Relaxed surfaces of Sc5Te8 (C2/m)

Miller indices refer to the conventional cell with roughly a = 13.7 Å, b = 8.2 Å, c = 9.8 Å, beta = 133.7°. A slab's termination, or an adsorbate's site, needn't be the most stable one. Unless it was free, the lattice is the bulk crystal's, which may come from another functional.

A (11-1) slab (10 Sc and 16 Te atoms), relaxed in r2SCAN+rVV10:
26
Lattice="7.9147 0 0 -2.0378 7.9013 0 0 0 24.8578" pbc="T T F"
Te -0.55 6.281 7.318
Te 0.412 2.184 7.357
Sc 2.926 0.842 7.832
Te 4.298 3.317 7.911
Te 3.294 7.151 7.945
Sc 1.735 4.65 8.003
Sc 5.84 7.894 9.165
Te 2.445 0.674 10.649
Te 1.411 4.573 10.75
Sc 3.944 3.192 10.794
Sc 2.857 7.031 10.92
Te 6.419 1.653 11.117
Te 5.477 5.669 11.051
Te 3.704 3.09 13.741
Te 2.608 6.975 13.807
Sc 5.229 5.613 13.938
Te 0.797 0.17 14.108
Sc 6.179 1.552 14.064
Te -0.237 4.069 14.209
Sc 2.245 4.75 15.692
Sc 0.473 0.093 16.855
Te 5.825 1.426 16.946
Te 4.791 5.493 16.913
Sc -0.718 3.901 17.025
Te 1.796 2.56 17.501
Te 0.721 6.364 17.54

A (21-1) slab (20 Sc and 32 Te atoms), relaxed in r2SCAN+rVV10:
52
Lattice="12.7077 0 0 4.9791 11.8064 0 0 0 25.4538" pbc="T T F"
Te 3.038 3.747 7.051
Te 10.46 3.821 7.375
Te 3.56 1.184 8.031
Sc 13.047 4.519 8.106
Te 12.5 7.146 8.615
Te 11.188 0.069 8.708
Te 6.782 5.835 8.707
Sc 9.691 6.23 8.741
Sc 5.213 3.425 9.002
Sc 1.028 0.792 9.476
Te 9.238 8.914 9.657
Te 3.721 7.994 10.035
Te 7.511 2.125 10.095
Sc 10.441 2.542 10.05
Sc 6.53 8.269 10.407
Te 13.247 3.259 10.539
Sc 11.471 7.748 11.241
Te 9.986 5.168 11.349
Sc 15.965 10.492 11.284
Te 4.186 4.241 11.417
Te 13.072 10.104 11.388
Sc 7.147 4.751 11.501
Te 6.235 10.912 11.662
Te 4.784 0.473 12.542
Te 10.55 1.252 12.689
Sc 3.824 6.872 12.671
Sc 7.664 0.763 12.783
Te 13.646 6.382 12.765
Te 6.704 7.162 12.912
Te 10.232 8.529 13.791
Sc 4.341 2.883 13.953
Te 7.302 3.394 14.036
Te 1.502 2.466 14.105
Te 16.103 9.337 14.066
Sc 13.21 8.949 14.169
Sc 4.996 11.693 14.213
Te 10.949 4.375 14.915
Sc 9.937 11.172 15.047
Sc 13.755 5.092 15.403
Te 3.977 5.509 15.359
Te 12.746 11.447 15.419
Te 7.229 10.526 15.797
Sc 10.46 6.843 15.978
Sc 6.275 4.209 16.452
Sc 1.797 1.405 16.713
Te 4.706 1.799 16.747
Te 13.007 7.565 16.746
Te 11.695 0.488 16.839
Sc 11.149 3.115 17.348
Te 7.928 6.45 17.423
Te 13.735 3.813 18.079
Te 8.45 3.888 18.403

A (20-1) slab (20 Sc and 32 Te atoms), relaxed in r2SCAN+rVV10:
52
Lattice="8.1599 0 0 -0.0772 14.1776 0 0 0 28.4397" pbc="T T F"
Sc 8.146 0.042 7.833
Te 6.13 5.93 9.047
Te -0.025 9.407 9.024
Te 4.093 9.437 9.024
Te 0.051 2.411 9.101
Te 4.085 2.428 9.09
Te 2.064 5.914 9.15
Te 2.016 13.067 9.065
Te 6.073 13.032 9.193
Sc 2.024 10.537 10.644
Sc 6.07 3.649 10.735
Sc -0.032 7.114 10.778
Sc 4.141 7.139 10.771
Sc 6.117 10.468 10.787
Sc 4.063 0.203 10.885
Sc 2.147 3.598 10.86
Sc 0.113 0.067 11.077
Te 4.053 11.845 12.406
Te 0.011 4.75 12.517
Te 2.049 8.285 12.518
Te -0.004 11.758 12.484
Te 2.099 1.276 12.616
Te 6.148 1.263 12.564
Te 4.122 4.812 12.594
Te 6.139 8.255 12.558
Sc 2.089 10.645 14.167
Sc 6.159 3.629 14.273
Te 4.126 9.461 15.846
Te 6.149 12.998 15.823
Te 2.109 6.018 15.882
Te 6.199 5.989 15.922
Te 0.077 9.524 15.923
Te 2.1 13.011 15.876
Te 4.195 2.428 16.033
Te 0.092 2.515 15.955
Sc 0.053 0.029 17.363
Sc 6.101 10.676 17.58
Sc 4.185 14.071 17.555
Sc 2.131 3.805 17.653
Sc 4.107 7.135 17.668
Sc 0.12 7.16 17.662
Sc 2.178 10.625 17.704
Sc 6.224 3.737 17.795
Te 2.175 1.242 19.247
Te 6.184 8.359 19.29
Te 0.037 11.862 19.338
Te 6.232 1.207 19.375
Te 4.155 4.837 19.416
Te 0.113 4.867 19.416
Te 2.118 8.344 19.393
Te 4.163 11.845 19.35
Sc 0.179 0.054 20.607

A (011) slab (20 Sc and 32 Te atoms), relaxed in r2SCAN+rVV10:
52
Lattice="12.7077 0 0 -5.5993 11.5252 0 0 0 26.445" pbc="T T F"
Te 1.858 9.019 7.398
Te 7.364 8.265 7.793
Te 7.6 5.534 8.312
Sc 4.488 8.8 8.293
Te -1.293 10.859 8.74
Te 0.306 5.491 9.023
Sc -0.185 8.297 9.354
Sc 1.48 11.166 9.372
Sc -2.405 5.35 9.473
Te 4.42 11.282 9.578
Te 1.015 1.61 9.991
Te 4.325 7.008 10.324
Sc 7.174 7.356 10.605
Sc 3.761 1.337 10.795
Te 6.596 1.946 10.895
Te -2.615 7.671 10.951
Te 10.316 3.436 11.451
Te 1.24 9.295 11.559
Sc 0.624 3.949 11.671
Sc 11.696 0.889 11.81
Sc 4.107 9.395 11.916
Te 7.013 9.715 12.208
Te 3.442 3.8 12.373
Te 7.122 5.61 12.867
Te -1.995 11.236 13.018
Sc 6.433 0.16 13.16
Sc -2.673 5.71 13.285
Te 0.155 6.159 13.427
Te 9.345 0.26 13.578
Te 0.317 2.07 14.072
Te 3.855 7.68 14.237
Sc 6.761 8 14.529
Sc 4.771 4.981 14.635
Sc 3.135 1.921 14.774
Te -3.08 8.101 14.886
Te 6.151 2.434 14.994
Te 0.775 9.724 15.494
Te 9.871 3.924 15.55
Sc -0.002 4.533 15.65
Sc 3.694 10.039 15.84
Te 6.543 10.388 16.121
Te 2.744 4.26 16.454
Te 6.448 6.114 16.867
Sc 6.164 0.52 16.972
Sc 9.388 6.23 17.073
Sc -1.655 9.098 17.091
Te 3.453 0.379 17.422
Te -0.547 6.536 17.705
Te 8.867 0.336 18.133
Sc 6.38 8.595 18.152
Te 3.504 9.13 18.652
Te -3.698 8.376 19.047

A (100) slab (15 Sc and 24 Te atoms), relaxed in r2SCAN+rVV10 with the first 13 atoms held:
39
Lattice="8.1984 0 0 0 9.7093 0 0 0 28.0865" pbc="T T F"
Te 2.067 5.336 12.369
Te 6.131 5.336 12.369
Sc 0 7.348 12.655
Sc 4.099 7.419 12.924
Te 2.032 9.431 13.21
Te 6.166 9.431 13.21
Te 4.099 2.802 14.782
Te 0 2.879 14.911
Sc 0 0 15.249
Sc 2.156 4.855 15.249
Sc 6.042 4.855 15.249
Te 0 6.83 15.587
Te 4.099 6.907 15.717
Te 1.983 0.804 7.481
Te 6.215 0.804 7.481
Sc 4.099 2.641 7.973
Sc 0 2.79 8.204
Te 2.117 4.759 8.205
Te 6.081 4.759 8.205
Te 0 7.882 9.865
Te 4.099 7.972 9.993
Sc 1.957 0.243 10.313
Sc 6.241 0.243 10.313
Sc 4.099 5.094 10.254
Te 4.099 2.207 10.817
Te 0 2.268 10.936
Te 2.037 0.24 17.31
Te 6.162 0.24 17.31
Sc 4.099 2.258 17.562
Sc 0 2.319 17.892
Te 2.045 4.384 18.14
Te 6.154 4.384 18.14
Sc 4.099 4.721 19.956
Sc 1.924 9.412 20.107
Sc 6.275 9.412 20.107
Te 0 7.44 20.216
Te 4.099 1.855 20.55
Te 4.099 7.489 20.553
Te 0 1.756 20.688

A (001) slab (10 Sc and 16 Te atoms), relaxed in r2SCAN+rVV10 with the first 9 atoms held:
26
Lattice="7.9147 0 0 -3.6686 7.0131 0 0 0 27.884" pbc="T T F"
Sc -1.907 3.675 12.176
Sc 0.106 7 12.176
Te 0.596 4.431 13.346
Te 6.262 1.001 13.379
Te 2.313 0.975 14.505
Te 4.455 4.511 14.505
Sc -0.839 5.3 15.637
Sc 7.744 0.103 15.704
Sc 4.744 1.92 15.77
Te 2.409 1.06 7.362
Te 4.424 4.387 7.362
Sc 4.855 1.852 8.643
Sc 2.079 3.533 8.766
Sc -1.32 5.591 8.812
Te -0.561 2.825 9.645
Te 1.483 6.201 9.645
Te 3.487 2.681 11.051
Te -2.505 6.309 11.175
Te -0.533 2.697 16.925
Te 1.609 6.235 16.925
Te -2.44 6.269 18.069
Te 3.252 2.823 18.31
Sc -1.86 3.739 19.16
Sc 0.071 6.928 19.16
Te 0.182 4.682 20.711
Te 4.332 2.169 20.802

A (112) slab (20 Sc and 32 Te atoms), relaxed in r2SCAN+rVV10 with the first 20 atoms held:
52
Lattice="7.9147 0 0 2.7857 18.8511 0 0 0 24.8603" pbc="T T F"
Te 3.479 1.608 10.641
Te 8.871 11.04 10.613
Sc 1.246 8.163 10.816
Sc 6.756 17.639 10.765
Te 1.762 5.247 10.86
Te 7.01 14.709 10.88
Te 5.728 4.801 11.894
Te 3.061 14.264 11.914
Sc 5.983 1.871 12.009
Sc 3.578 11.347 11.958
Te 9.259 17.903 12.133
Te 3.867 8.471 12.161
Sc 8.492 13.007 12.699
Te 5.203 17.543 13.237
Te 7.726 8.111 13.266
Sc 8.216 5.292 13.389
Sc 5.492 14.667 13.441
Te 0.556 2.362 13.504
Te 6.008 11.75 13.485
Te 2.06 11.305 14.519
Te 2.392 13.644 7.576
Te 4.871 4.513 7.809
Te 8.2 17.875 7.972
Te 2.669 8.213 8.201
Sc 5.11 1.793 8.444
Sc 2.691 11.064 8.392
Te 4.736 16.922 8.719
Te 6.771 7.707 9.217
Sc 4.419 14.168 9.415
Te 7.708 2.063 9.533
Sc 7.18 4.938 9.479
Te 5.155 11.399 9.577
Sc 10.363 18.123 9.601
Sc 4.228 6.54 9.886
Te 4.553 1.901 14.576
Te 2.903 5.517 14.577
Sc 2.336 8.374 14.572
Te 8.11 14.96 14.816
Sc 7.831 17.857 14.761
Sc 2.044 0.621 15.512
Te 3.904 14.548 15.818
Te 6.747 5.268 15.949
Sc 7.077 2.407 15.957
Sc 4.596 11.756 15.977
Te 10.21 18.406 16.245
Te 4.397 8.807 16.632
Sc 1.439 5.402 16.873
Sc 6.356 14.868 17.022
Te 6.345 17.732 17.231
Te 1.586 2.672 17.533
Te 1.792 8.289 17.465
Te 6.592 12.271 17.835

A (311) slab (25 Sc and 40 Te atoms), relaxed in r2SCAN+rVV10:
65
Lattice="12.7077 0 0 -4.3796 13.3375 0 0 0 26.6551" pbc="T T F"
Te 6.865 3.264 7.561
Te 9.603 7.358 7.602
Te 2.345 6.927 7.851
Sc -0.356 6.929 8.319
Te 11.234 0.49 8.369
Sc 8.51 0.852 8.617
Te 3.582 11.463 8.653
Te -0.542 4.233 8.827
Sc 7.616 5.845 8.812
Sc 2.236 4.57 9.276
Sc 6.378 11.064 9.264
Te -3.451 11.026 9.453
Te 5.292 4.215 9.682
Te 6.294 8.194 9.808
Te 2.321 1.693 9.959
Sc 9.221 8.353 10.453
Sc 0.021 0.037 10.785
Sc 5.095 1.468 10.817
Te -0.614 8.027 10.894
Te 0.396 12.032 11.053
Te 7.923 1.505 11.188
Te 8.957 5.364 11.178
Sc -0.904 5.094 11.538
Sc 3.23 11.981 11.534
Te 2.074 5.188 12.042
Te 6.136 11.75 11.999
Te 11.64 2.331 12.277
Te 3.077 9.143 12.306
Sc 5.999 8.861 12.703
Sc 1.801 2.392 12.843
Te 8.807 8.919 13.219
Te -2.829 12.768 13.217
Sc 0.91 7.515 13.328
Te 4.648 2.263 13.438
Te 5.72 6.111 13.436
Sc 0.018 12.638 13.813
Sc 8.528 6.169 13.952
Te -1.258 5.888 14.349
Te 2.887 12.699 14.378
Te -0.255 9.842 14.613
Te 8.391 3.281 14.656
Sc 11.296 3.05 15.121
Sc 2.723 9.937 15.118
Te 10.983 0.188 15.467
Te 5.57 9.667 15.477
Te 1.423 2.999 15.602
Sc 1.104 0.225 15.838
Te 2.434 7.004 15.761
Sc 6.177 1.655 15.87
Sc 5.306 6.677 16.202
Te 3.878 0 16.696
Te 8.233 6.836 16.847
Te -3.473 10.815 16.973
Te 5.27 4.004 17.202
Sc 8.149 3.966 17.391
Sc -0.417 10.46 17.379
Sc 6.911 9.185 17.844
Te 2.362 10.797 17.828
Sc 10.396 0.841 18.038
Te 10.945 3.568 18.003
Te 7.672 1.203 18.286
Sc 2.175 8.102 18.337
Te -0.526 8.103 18.804
Te 4.924 7.673 19.053
Te 7.661 11.766 19.094

A (11-2) slab (15 Sc and 24 Te atoms), relaxed in r2SCAN+rVV10 with the first 17 atoms held:
39
Lattice="7.9147 0 0 1.6308 12.7092 0 0 0 28.5401" pbc="T T F"
Te 7.639 1.102 12.294
Te 4.395 7.42 12.313
Sc 5.209 2.59 12.821
Sc 1.907 8.931 12.751
Te 2.587 3.874 13.326
Te 7.319 10.209 13.304
Sc 2.208 1.042 13.775
Te 6.644 4.585 14.245
Te 3.46 10.919 14.223
Sc 8.753 12.204 14.728
Sc 4.14 5.863 14.798
Te 1.653 7.374 15.236
Te 4.692 0.983 15.255
Te 0.726 1.586 16.206
Te 5.601 7.978 16.187
Sc 6.153 3.098 16.644
Sc 3.171 9.466 16.714
Te 7.029 8.045 7.35
Te 3.256 6.646 8.347
Sc 1.195 8.309 9.206
Te 6.12 9.753 9.349
Sc 5.768 6.879 9.799
Te 5.424 4.072 10.306
Te 2.351 10.55 10.34
Sc 2.968 5.382 10.916
Sc 7.755 11.697 11.041
Te 3.711 0.511 11.337
Te 8.315 6.724 11.373
Te 3.668 4.34 17.262
Te 8.508 10.736 17.286
Sc 8.065 7.786 17.779
Te 4.826 11.428 17.954
Te 7.569 4.984 18.31
Sc 5.102 6.419 18.538
Sc 2.374 12.521 18.551
Te 2.672 7.859 19.226
Te 6.552 8.324 20.206
Sc 4.234 9.966 20.242
Te 2.482 11.878 21.198

A (111) slab (15 Sc and 24 Te atoms), relaxed in r2SCAN+rVV10:
39
Lattice="7.9147 0 0 -1.4604 12.6235 0 0 0 25.6778" pbc="T T F"
Te -0.742 9.226 7.133
Te 4.44 2.974 7.405
Te 4.33 8.498 7.633
Te 0.549 1.93 7.824
Sc 4.479 5.671 8.22
Sc -0.355 11.853 8.2
Sc 5.996 1.229 9.049
Te 2.141 12.155 9.386
Te 6.866 5.819 9.515
Sc 2.789 2.412 9.792
Sc 6.242 8.623 9.843
Te 2.662 5.322 10.314
Te 5.871 11.52 10.368
Te 5.415 2.486 11.425
Te 0.755 8.851 11.412
Sc 5.269 5.34 11.835
Sc 0.568 11.746 11.916
Te 1.45 1.895 12.24
Te 4.659 8.207 12.235
Sc 2.208 6.808 12.839
Te -0.242 5.409 13.442
Te 2.966 11.72 13.438
Sc 3.848 1.87 13.761
Sc -0.853 8.276 13.843
Te 3.662 4.765 14.266
Te -0.999 11.129 14.253
Te 6.461 2.096 15.31
Te 1.754 8.294 15.364
Sc 6.089 4.992 15.835
Sc 1.627 11.203 15.886
Te 5.465 7.796 16.162
Te 2.275 1.46 16.292
Sc 6.335 12.386 16.629
Sc 4.771 1.762 17.478
Sc -0.062 7.944 17.458
Te 3.867 11.686 17.854
Te 0.087 5.118 18.045
Te -0.024 10.642 18.273
Te 5.159 4.39 18.545

A (130) slab (20 Sc and 32 Te atoms), relaxed in r2SCAN+rVV10:
52
Lattice="9.7093 0 0 4.2459 15.3171 0 0 0 25.6827" pbc="T T F"
Te 2.964 10.298 7.204
Te 10.121 2.593 7.455
Te 6.104 7.909 8.18
Sc 11.688 12.537 8.467
Te 11.107 15.271 8.455
Sc 9.43 5.038 8.592
Te 8.827 7.978 8.835
Te 7.028 15.15 8.75
Sc 9.629 0.175 9.02
Sc 4.487 10.066 9.48
Sc 2.246 2.441 9.707
Te 9.501 11.94 10.099
Te 7.357 4.241 10.171
Te 1.834 5.225 10.325
Te 4.122 12.808 10.287
Sc 9.064 14.754 10.837
Sc 6.92 6.958 10.89
Te 12.201 9.134 11.332
Te 9.92 1.443 11.522
Sc 9.319 9.474 11.539
Te 6.469 9.804 11.611
Te 4.345 2.228 11.661
Sc 9.489 4.234 12.165
Sc 11.658 12.029 12.192
Te 4.903 6.141 12.743
Te 7.13 13.788 12.769
Te 9.052 6.982 12.939
Te 11.071 14.652 12.914
Sc 2.297 1.094 13.49
Sc 4.466 8.889 13.518
Te 9.61 10.895 14.022
Te 7.486 3.319 14.072
Sc 4.637 3.649 14.144
Te 4.036 11.68 14.161
Te 1.754 3.989 14.351
Sc 7.035 6.165 14.793
Sc 9.137 13.686 14.846
Te 0.124 0.315 15.396
Te 2.412 7.898 15.358
Te 6.599 8.882 15.512
Te 4.454 1.183 15.584
Sc 11.71 10.682 15.976
Sc 9.469 3.057 16.203
Sc 4.326 12.948 16.663
Te 5.129 5.145 16.848
Te 11.173 13.29 16.933
Sc 4.526 8.085 17.091
Sc 2.267 0.586 17.216
Te 7.094 13.169 17.227
Te 7.851 5.214 17.503
Te 3.835 10.53 18.228
Te 1.282 2.825 18.479
